Orthorhombic Na4Ag2Br3Cl3 from first principles

This crystal was derived from Na2AgCl3 (I4/mmm; itself a constructed crystal) by replacing 50% of the Cl by Br in an ordered pattern.

How was it computed?
Structure relaxed by r2SCAN in our DFT code. Also run on that structure: the hybrid HSE06 (VASP). Relaxed separately: PBEsol (our DFT code).

Computing times, on virtual CPUs of a shared AMD EPYC server
Method | k-points | One run
r2SCAN (our DFT code) | 5×5×5 | 96 s on 1 CPU
PBEsol (our DFT code) | 5×5×5 | 60 s on 1 CPU
r2SCAN+D3(BJ)-ATM (our DFT code) | 5×5×5 | 2.4 min on 1 CPU
HSE06 (VASP) | 3×3×3 | not given
DSH (our DFT code) | 3×3×3 | 73 s on 2 CPUs
One run is the wall time to compute the 12-atom cell from scratch, at fixed geometry with those k-points, plus any analysis of its bands, orbitals and charges, which differs between methods. One run of DSH (our DFT code) leaves out the run for its permittivity.

The formation energy's elemental references include the Br2 molecule.

What does the calculation predict?
Property | Method and value
Band gap (eV) | r2SCAN gives 2.41, HSE06 gives 3.23, PBEsol gives 1.68
Formation energy (eV/atom) | r2SCAN gives −1.519, PBEsol gives −1.298
Volume per atom (Å³) | r2SCAN gives 23.63, PBEsol gives 22.99
Mean static permittivity | r2SCAN gives 8.6, PBEsol gives 10.7

In r2SCAN the gap is indirect; the valence edge is mainly Ag d and Br p. The hybrid DSH in our DFT code disagrees on the band gap, giving 5.03 eV. mBEEF in the program VASP has no result, as its relaxation didn't settle in 14 steps.

What is known of its stability?
At 0 K, r2SCAN finds no imaginary vibration at the zone centre. Its r2SCAN energy of mixing from Na2AgCl3 and Na2AgBr3 in the I4/mmm structure is +7 meV/atom.

Where are the atoms?
The crystal is orthorhombic (Amm2). Its primitive cell in extended XYZ format, in Å:
12
Lattice="4.0611 4.0611 0 4.0591 -4.0591 0 2.0305 2.0305 -8.6001" pbc="T T T"
Na 2.031 2.031 -2.845
Na 6.091 2.032 -2.831
Na 4.06 0.001 -5.884
Na 4.061 4.061 -5.636
Br 4.061 4.061 -8.563
Br 2.031 2.031 -5.785
Br 4.06 0.001 -2.844
Cl 6.091 2.032 -0.037
Cl 6.091 2.032 -5.725
Cl 4.061 4.061 -2.847
Ag 4.061 4.061 -0.085
Ag 6.091 2.032 -8.519